Relaxed surfaces of OsNi11P4 (P1)

Miller indices refer to the conventional cell with roughly a = 6.7 Å, b = 6.7 Å, c = 4.4 Å, alpha = 71.0°, beta = 71.0°, gamma = 83.9°. A slab's termination, or an adsorbate's site, needn't be the most stable one. Unless it was free, the lattice is the bulk crystal's, which may come from another functional.

A (010) slab (22 Ni, 2 Os and 8 P atoms), relaxed in RPBE with the first 12 atoms held:
32
Lattice="4.4415 0 0 2.1318 6.4295 0 0 0 25.987" pbc="T T F"
Ni 3.376 6.144 11.025
P 2.15 4.22 11.316
P 4.589 1.45 11.887
Ni 4.332 3.836 11.874
Ni 2.369 2.008 12.329
Ni 5.589 5.994 12.315
Ni 1.271 0.126 13.727
Ni 2.353 4.159 13.658
Os 4.442 2.406 14.054
P 4.59 4.761 14.09
P 2.256 1.953 14.739
Ni 3.517 0.027 15.054
Ni 5.554 6.283 7.407
Ni 4.594 3.845 7.465
P 2.381 4.526 7.493
Os 2.358 2.254 7.808
P 4.597 1.621 7.905
Ni 3.406 6.226 8.537
Ni 3.326 3.778 9.58
Ni 5.509 5.043 9.617
Ni 3.412 1.076 9.936
Ni 1.153 2.4 10.086
Ni 5.617 3.832 15.994
Ni 3.412 5.088 16.086
Ni 1.176 1.125 16.451
Ni 3.411 2.419 16.514
Ni 5.694 6.212 17.527
P 4.542 4.316 17.972
Ni 2.302 3.755 18.294
P 2.416 1.522 18.432
Ni 3.409 6.1 18.532
Ni 4.64 2.177 18.607

A (010) slab with N added as an adsorbate (1 N, 44 Ni, 4 Os and 16 P atoms), relaxed in RPBE with the first 44 atoms held:
65
Lattice="-2.3098 6.4295 0 -8.883 0 0 0 0 25.987" pbc="T T F"
Ni -8.685 2.177 6.13
Ni -4.243 2.177 6.13
Ni -9.915 6.1 6.205
Ni -5.474 6.1 6.205
P -6.467 1.522 6.305
P -2.026 1.522 6.305
Ni -6.581 3.755 6.442
Ni -2.139 3.755 6.442
P -8.783 4.316 6.765
P -4.341 4.316 6.765
Ni -7.631 6.212 7.21
Ni -3.189 6.212 7.21
Ni -5.472 2.419 8.223
Ni -1.031 2.419 8.223
Ni -7.707 1.125 8.286
Ni -3.265 1.125 8.286
Ni -7.707 3.832 8.743
Ni -3.266 3.832 8.743
Ni -9.913 5.088 8.651
Ni -5.471 5.088 8.651
Ni -5.366 0.027 9.683
Ni -0.924 0.027 9.683
P -6.627 1.953 9.998
P -2.186 1.953 9.998
P -8.734 4.761 10.647
P -4.293 4.761 10.647
Os -8.882 2.406 10.683
Os -4.441 2.406 10.683
Ni -7.612 0.126 11.01
Ni -3.171 0.126 11.01
Ni -6.53 4.159 11.079
Ni -2.089 4.159 11.079
Ni -6.514 2.008 12.408
Ni -2.072 2.008 12.408
Ni -7.735 5.994 12.422
Ni -3.294 5.994 12.422
P -8.735 1.45 12.85
P -4.294 1.45 12.85
Ni -8.993 3.836 12.863
Ni -4.551 3.836 12.863
P -6.733 4.22 13.421
P -2.291 4.22 13.421
Ni -9.948 6.144 13.712
Ni -5.507 6.144 13.712
Ni -3.291 2.421 14.599
Ni -1.059 1.107 14.746
Ni -7.738 2.403 14.669
Ni -5.516 1.113 14.771
Ni -3.38 5.069 15.108
Ni -9.975 3.816 15.163
Ni -5.587 3.785 15.224
Ni -7.776 5.087 15.166
Ni -9.879 6.294 16.187
Ni -5.515 6.339 16.202
P -4.331 1.816 16.537
P -8.752 1.767 16.635
Os -2.126 2.36 16.932
P -6.519 4.626 17.204
P -2.078 4.636 17.24
Ni -3.321 6.427 17.233
Ni -8.714 3.937 17.284
Ni -4.307 3.961 17.286
Os -6.548 2.241 17.368
Ni -7.703 6.423 17.585
N -6.296 1.141 18.713

A (010) slab with N added as an adsorbate (1 N, 44 Ni, 4 Os and 16 P atoms), relaxed in RPBE with the first 44 atoms held:
65
Lattice="-2.3098 6.4295 0 -8.883 0 0 0 0 25.987" pbc="T T F"
Ni -8.685 2.177 6.13
Ni -4.243 2.177 6.13
Ni -9.915 6.1 6.205
Ni -5.474 6.1 6.205
P -6.467 1.522 6.305
P -2.026 1.522 6.305
Ni -6.581 3.755 6.442
Ni -2.139 3.755 6.442
P -8.783 4.316 6.765
P -4.341 4.316 6.765
Ni -7.631 6.212 7.21
Ni -3.189 6.212 7.21
Ni -5.472 2.419 8.223
Ni -1.031 2.419 8.223
Ni -7.707 1.125 8.286
Ni -3.265 1.125 8.286
Ni -7.707 3.832 8.743
Ni -3.266 3.832 8.743
Ni -9.913 5.088 8.651
Ni -5.471 5.088 8.651
Ni -5.366 0.027 9.683
Ni -0.924 0.027 9.683
P -6.627 1.953 9.998
P -2.186 1.953 9.998
P -8.734 4.761 10.647
P -4.293 4.761 10.647
Os -8.882 2.406 10.683
Os -4.441 2.406 10.683
Ni -7.612 0.126 11.01
Ni -3.171 0.126 11.01
Ni -6.53 4.159 11.079
Ni -2.089 4.159 11.079
Ni -6.514 2.008 12.408
Ni -2.072 2.008 12.408
Ni -7.735 5.994 12.422
Ni -3.294 5.994 12.422
P -8.735 1.45 12.85
P -4.294 1.45 12.85
Ni -8.993 3.836 12.863
Ni -4.551 3.836 12.863
P -6.733 4.22 13.421
P -2.291 4.22 13.421
Ni -9.948 6.144 13.712
Ni -5.507 6.144 13.712
Ni -7.729 2.429 14.616
Ni -3.303 2.418 14.683
Ni -5.498 1.141 14.768
Ni -1.059 1.14 14.762
Ni -7.811 5.106 15.118
Ni -3.357 5.109 15.093
Ni -10.03 3.767 15.24
Ni -5.538 3.848 15.156
Ni -7.587 0.032 16.163
Ni -3.162 0.044 16.196
P -8.845 1.921 16.622
P -4.303 1.896 16.701
Os -6.594 2.453 16.941
P -2.11 4.744 17.062
Ni -0.996 0.102 17.224
P -6.546 4.74 17.195
Ni -5.446 0.109 17.259
Ni -8.779 4.073 17.3
Ni -4.325 4.077 17.265
Os -2.156 2.416 17.684
N -2.174 2.149 19.333

A (010) slab with O added as an adsorbate (44 Ni, 1 O, 4 Os and 16 P atoms), relaxed in RPBE with the first 44 atoms held:
65
Lattice="-2.3098 6.4295 0 -8.883 0 0 0 0 25.987" pbc="T T F"
Ni -8.685 2.177 6.13
Ni -4.243 2.177 6.13
Ni -9.915 6.1 6.205
Ni -5.474 6.1 6.205
P -6.467 1.522 6.305
P -2.026 1.522 6.305
Ni -6.581 3.755 6.442
Ni -2.139 3.755 6.442
P -8.783 4.316 6.765
P -4.341 4.316 6.765
Ni -7.631 6.212 7.21
Ni -3.189 6.212 7.21
Ni -5.472 2.419 8.223
Ni -1.031 2.419 8.223
Ni -7.707 1.125 8.286
Ni -3.265 1.125 8.286
Ni -7.707 3.832 8.743
Ni -3.266 3.832 8.743
Ni -9.913 5.088 8.651
Ni -5.471 5.088 8.651
Ni -5.366 0.027 9.683
Ni -0.924 0.027 9.683
P -6.627 1.953 9.998
P -2.186 1.953 9.998
P -8.734 4.761 10.647
P -4.293 4.761 10.647
Os -8.882 2.406 10.683
Os -4.441 2.406 10.683
Ni -7.612 0.126 11.01
Ni -3.171 0.126 11.01
Ni -6.53 4.159 11.079
Ni -2.089 4.159 11.079
Ni -6.514 2.008 12.408
Ni -2.072 2.008 12.408
Ni -7.735 5.994 12.422
Ni -3.294 5.994 12.422
P -8.735 1.45 12.85
P -4.294 1.45 12.85
Ni -8.993 3.836 12.863
Ni -4.551 3.836 12.863
P -6.733 4.22 13.421
P -2.291 4.22 13.421
Ni -9.948 6.144 13.712
Ni -5.507 6.144 13.712
Ni -3.284 2.419 14.59
Ni -1.063 1.114 14.748
Ni -7.729 2.393 14.676
Ni -5.514 1.099 14.758
Ni -3.395 5.076 15.107
Ni -9.98 3.838 15.166
Ni -5.597 3.752 15.238
Ni -7.783 5.082 15.157
Ni -9.916 6.333 16.177
Ni -5.536 6.376 16.197
P -4.372 1.89 16.519
P -8.787 1.831 16.632
Os -2.163 2.402 16.943
Ni -1.031 0.046 17.225
P -6.553 4.668 17.202
Os -6.629 2.329 17.324
Ni -8.769 4.012 17.302
Ni -4.324 4.034 17.299
P -2.101 4.68 17.252
Ni -5.423 0.066 17.491
O -6.309 1.171 18.724

A (010) slab with O added as an adsorbate (44 Ni, 1 O, 4 Os and 16 P atoms), relaxed in RPBE with the first 44 atoms held:
65
Lattice="-2.3098 6.4295 0 -8.883 0 0 0 0 25.987" pbc="T T F"
Ni -8.685 2.177 6.13
Ni -4.243 2.177 6.13
Ni -9.915 6.1 6.205
Ni -5.474 6.1 6.205
P -6.467 1.522 6.305
P -2.026 1.522 6.305
Ni -6.581 3.755 6.442
Ni -2.139 3.755 6.442
P -8.783 4.316 6.765
P -4.341 4.316 6.765
Ni -7.631 6.212 7.21
Ni -3.189 6.212 7.21
Ni -5.472 2.419 8.223
Ni -1.031 2.419 8.223
Ni -7.707 1.125 8.286
Ni -3.265 1.125 8.286
Ni -7.707 3.832 8.743
Ni -3.266 3.832 8.743
Ni -9.913 5.088 8.651
Ni -5.471 5.088 8.651
Ni -5.366 0.027 9.683
Ni -0.924 0.027 9.683
P -6.627 1.953 9.998
P -2.186 1.953 9.998
P -8.734 4.761 10.647
P -4.293 4.761 10.647
Os -8.882 2.406 10.683
Os -4.441 2.406 10.683
Ni -7.612 0.126 11.01
Ni -3.171 0.126 11.01
Ni -6.53 4.159 11.079
Ni -2.089 4.159 11.079
Ni -6.514 2.008 12.408
Ni -2.072 2.008 12.408
Ni -7.735 5.994 12.422
Ni -3.294 5.994 12.422
P -8.735 1.45 12.85
P -4.294 1.45 12.85
Ni -8.993 3.836 12.863
Ni -4.551 3.836 12.863
P -6.733 4.22 13.421
P -2.291 4.22 13.421
Ni -9.948 6.144 13.712
Ni -5.507 6.144 13.712
Ni -7.72 2.404 14.602
Ni -3.305 2.398 14.623
Ni -5.485 0.993 14.786
Ni -1.047 1.1 14.793
Ni -5.504 3.739 15.111
Ni -3.371 5.062 15.116
Ni -9.982 3.795 15.187
Ni -7.741 4.954 15.306
Ni -9.98 6.251 16.173
Ni -5.569 6.203 16.26
P -4.353 1.713 16.686
P -8.797 1.675 16.777
Os -2.153 2.295 16.932
Os -6.615 2.367 16.868
Ni -4.325 3.899 17.304
P -2.121 4.575 17.269
Ni -3.383 6.337 17.319
Ni -5.584 0.084 17.418
P -6.459 4.568 17.414
Ni -8.858 3.851 17.5
O -7.496 5.035 18.607

A (010) slab with O added as an adsorbate (44 Ni, 1 O, 4 Os and 16 P atoms), relaxed in RPBE with the first 44 atoms held:
65
Lattice="-2.3098 6.4295 0 -8.883 0 0 0 0 25.987" pbc="T T F"
Ni -8.685 2.177 6.13
Ni -4.243 2.177 6.13
Ni -9.915 6.1 6.205
Ni -5.474 6.1 6.205
P -6.467 1.522 6.305
P -2.026 1.522 6.305
Ni -6.581 3.755 6.442
Ni -2.139 3.755 6.442
P -8.783 4.316 6.765
P -4.341 4.316 6.765
Ni -7.631 6.212 7.21
Ni -3.189 6.212 7.21
Ni -5.472 2.419 8.223
Ni -1.031 2.419 8.223
Ni -7.707 1.125 8.286
Ni -3.265 1.125 8.286
Ni -7.707 3.832 8.743
Ni -3.266 3.832 8.743
Ni -9.913 5.088 8.651
Ni -5.471 5.088 8.651
Ni -5.366 0.027 9.683
Ni -0.924 0.027 9.683
P -6.627 1.953 9.998
P -2.186 1.953 9.998
P -8.734 4.761 10.647
P -4.293 4.761 10.647
Os -8.882 2.406 10.683
Os -4.441 2.406 10.683
Ni -7.612 0.126 11.01
Ni -3.171 0.126 11.01
Ni -6.53 4.159 11.079
Ni -2.089 4.159 11.079
Ni -6.514 2.008 12.408
Ni -2.072 2.008 12.408
Ni -7.735 5.994 12.422
Ni -3.294 5.994 12.422
P -8.735 1.45 12.85
P -4.294 1.45 12.85
Ni -8.993 3.836 12.863
Ni -4.551 3.836 12.863
P -6.733 4.22 13.421
P -2.291 4.22 13.421
Ni -9.948 6.144 13.712
Ni -5.507 6.144 13.712
Ni -3.282 2.423 14.609
Ni -5.51 1.144 14.745
Ni -7.741 2.418 14.684
Ni -1.053 1.138 14.765
Ni -7.804 5.113 15.085
Ni -3.381 5.104 15.121
Ni -9.981 3.852 15.158
Ni -5.601 3.742 15.262
Ni -7.623 0.044 16.184
Ni -3.155 0.04 16.182
P -4.434 1.961 16.595
P -8.739 1.934 16.678
Os -2.171 2.469 16.944
P -6.572 4.746 17.053
Ni -5.459 0.13 17.186
P -2.124 4.762 17.195
Ni -0.998 0.155 17.258
Ni -8.8 4.115 17.278
Ni -4.335 4.108 17.313
Os -6.614 2.45 17.681
O -6.614 2.187 19.387

A (010) slab (44 Ni, 4 Os and 16 P atoms), relaxed in RPBE with the first 44 atoms held:
64
Lattice="-2.3098 6.4295 0 -8.883 0 0 0 0 25.987" pbc="T T F"
Ni -8.685 2.177 6.13
Ni -4.243 2.177 6.13
Ni -9.915 6.1 6.205
Ni -5.474 6.1 6.205
P -6.467 1.522 6.305
P -2.026 1.522 6.305
Ni -6.581 3.755 6.442
Ni -2.139 3.755 6.442
P -8.783 4.316 6.765
P -4.341 4.316 6.765
Ni -7.631 6.212 7.21
Ni -3.189 6.212 7.21
Ni -5.472 2.419 8.223
Ni -1.031 2.419 8.223
Ni -7.707 1.125 8.286
Ni -3.265 1.125 8.286
Ni -7.707 3.832 8.743
Ni -3.266 3.832 8.743
Ni -9.913 5.088 8.651
Ni -5.471 5.088 8.651
Ni -5.366 0.027 9.683
Ni -0.924 0.027 9.683
P -6.627 1.953 9.998
P -2.186 1.953 9.998
P -8.734 4.761 10.647
P -4.293 4.761 10.647
Os -8.882 2.406 10.683
Os -4.441 2.406 10.683
Ni -7.612 0.126 11.01
Ni -3.171 0.126 11.01
Ni -6.53 4.159 11.079
Ni -2.089 4.159 11.079
Ni -6.514 2.008 12.408
Ni -2.072 2.008 12.408
Ni -7.735 5.994 12.422
Ni -3.294 5.994 12.422
P -8.735 1.45 12.85
P -4.294 1.45 12.85
Ni -8.993 3.836 12.863
Ni -4.551 3.836 12.863
P -6.733 4.22 13.421
P -2.291 4.22 13.421
Ni -9.948 6.144 13.712
Ni -5.507 6.144 13.712
Ni -7.73 2.402 14.648
Ni -3.288 2.402 14.648
Ni -5.472 1.078 14.803
Ni -1.03 1.078 14.803
Ni -7.817 5.043 15.12
Ni -3.375 5.043 15.119
Ni -10 3.782 15.158
Ni -5.559 3.782 15.158
Ni -9.919 6.226 16.204
Ni -5.478 6.226 16.204
P -8.728 1.62 16.836
P -4.287 1.62 16.836
Os -6.528 2.254 16.929
Os -2.086 2.254 16.929
P -6.505 4.527 17.238
P -2.063 4.526 17.238
Ni -8.731 3.842 17.273
Ni -4.29 3.843 17.273
Ni -7.772 6.283 17.33
Ni -3.331 6.282 17.33
